Relaxed point defects in Y5Hf3N8 (R-3m)

Each is one defect in a periodic cell, named by the atoms that it adds and removes. Nearby atoms may have rearranged, and its site needn't be the most stable one. Unless it was free, the lattice is the bulk crystal's, which may come from another functional.

O in place of one N atom (Hf12N31OY20), relaxed in r2SCAN:
64
Lattice="-6.6771 -3.8551 5.4992 0 7.7101 5.4992 -6.6771 3.8551 -5.4992" pbc="T T T"
Y -3.328 1.922 -2.737
Y -5.008 4.833 -2.733
N -11.602 0.991 -1.269
O -8.386 0.992 -1.302
N -4.959 1.001 -1.276
N -1.727 0.999 -1.273
N -9.993 3.776 -1.269
N -3.336 3.787 -1.273
N -8.281 6.786 -1.273
N -5.065 6.783 -1.272
N -6.676 9.568 -1.272
N -6.686 3.845 -1.242
Y -6.661 -0.004 0.005
Hf -3.332 0.005 0
Y -0.01 0.006 -0.005
Hf -11.679 2.893 0.006
Hf -4.998 2.898 0.003
Hf -8.33 2.98 0.05
Hf -6.658 5.803 -0.007
Hf -5.011 8.654 -0.007
N -9.997 1.921 1.228
N -3.338 1.929 1.246
N -6.689 2.002 1.262
N -8.29 4.772 1.276
N -5.063 4.785 1.274
N -6.677 7.714 1.258
Y -1.664 0.974 2.748
Y -3.333 3.857 2.75
Y -8.336 6.714 2.718
Y -4.996 6.744 2.749
Y -6.641 9.651 2.717
Y -6.676 -1.926 2.753
Y -8.346 0.968 2.753
Y -5.005 0.969 2.753
Y -10.025 3.856 2.766
Y -6.663 3.855 2.763
N -8.282 2.929 4.225
N -5.063 2.93 4.226
N -6.681 5.728 4.223
N -6.669 0 4.252
N -10.007 5.802 4.256
N -3.334 5.784 4.258
Hf -8.341 -0.96 5.5
Y -10.006 1.927 5.503
Hf -6.674 1.927 5.5
Y -3.345 1.939 5.495
Hf -8.344 4.813 5.502
Hf -5.005 4.817 5.499
Hf -1.666 4.822 5.491
Hf -10.08 7.657 5.549
N -6.674 3.86 6.745
N -6.67 -1.855 6.773
N -8.281 0.93 6.773
N -5.063 0.927 6.772
N -10.01 3.926 6.774
N -3.329 3.928 6.789
N -11.612 6.729 6.775
N -8.413 6.727 6.761
N -4.948 6.717 6.782
N -1.723 6.709 6.789
Y -6.677 0.004 8.244
Y -8.342 2.893 8.249
Y -5.01 2.889 8.248
Y -3.343 5.789 8.236

One interstitial H atom (HHf12N32Y20), relaxed in r2SCAN with the lattice free:
65
Lattice="6.685 3.8596 -5.5078 0 7.7192 5.5078 6.685 -3.8596 5.5078" pbc="T T T"
Y 6.673 3.853 -5.472
H 6.673 3.853 -3.416
Y 6.673 1.944 -2.762
Y 5.02 4.807 -2.762
Y 8.325 4.807 -2.762
N 1.71 0.987 -1.279
N 4.952 1 -1.287
N 8.394 1 -1.287
N 11.636 0.987 -1.279
N 3.341 3.789 -1.287
N 10.004 3.789 -1.287
N 5.062 6.77 -1.287
N 8.283 6.77 -1.287
N 6.673 9.583 -1.279
N 6.673 3.853 -1.126
Hf 5.012 2.894 0.002
Hf 8.334 2.894 0.002
Hf 6.673 5.77 0.002
Y 10.013 5.781 -0.004
N 3.32 1.917 1.247
N 10.025 1.917 1.247
N 6.673 7.724 1.247
N 6.673 1.991 1.286
N 5.06 4.783 1.286
N 8.285 4.783 1.286
Y 5 0.955 2.745
Y 8.346 0.955 2.745
Y 3.327 3.852 2.745
Y 10.018 3.852 2.745
Y 13.358 3.861 2.746
Y 5 6.75 2.745
Y 8.345 6.75 2.745
Y 11.687 6.748 2.749
Y 10.022 9.638 2.746
Y 6.673 3.853 2.757
N 6.673 0.008 4.245
N 5.058 2.921 4.224
N 8.287 2.921 4.224
N 6.673 5.716 4.224
N 3.343 5.775 4.245
N 10.002 5.775 4.245
Hf 5.014 -0.96 5.502
Hf 8.331 -0.96 5.502
Hf 6.673 1.93 5.501
Y 10.017 1.922 5.504
Hf 1.675 4.823 5.502
Hf 5.008 4.814 5.501
Hf 8.338 4.814 5.501
Hf 11.67 4.823 5.502
Hf 3.334 7.695 5.502
Y 6.673 7.714 5.504
Hf 10.012 7.695 5.502
N 6.673 -1.756 6.717
N 1.815 6.657 6.717
N 11.53 6.657 6.717
N 5.064 0.933 6.775
N 8.282 0.933 6.775
N 3.339 3.919 6.775
N 6.673 3.853 6.753
N 10.006 3.919 6.775
N 4.948 6.706 6.775
N 8.397 6.706 6.775
Y 8.343 2.888 8.257
Y 6.673 5.781 8.257
Y 10.008 5.778 8.254
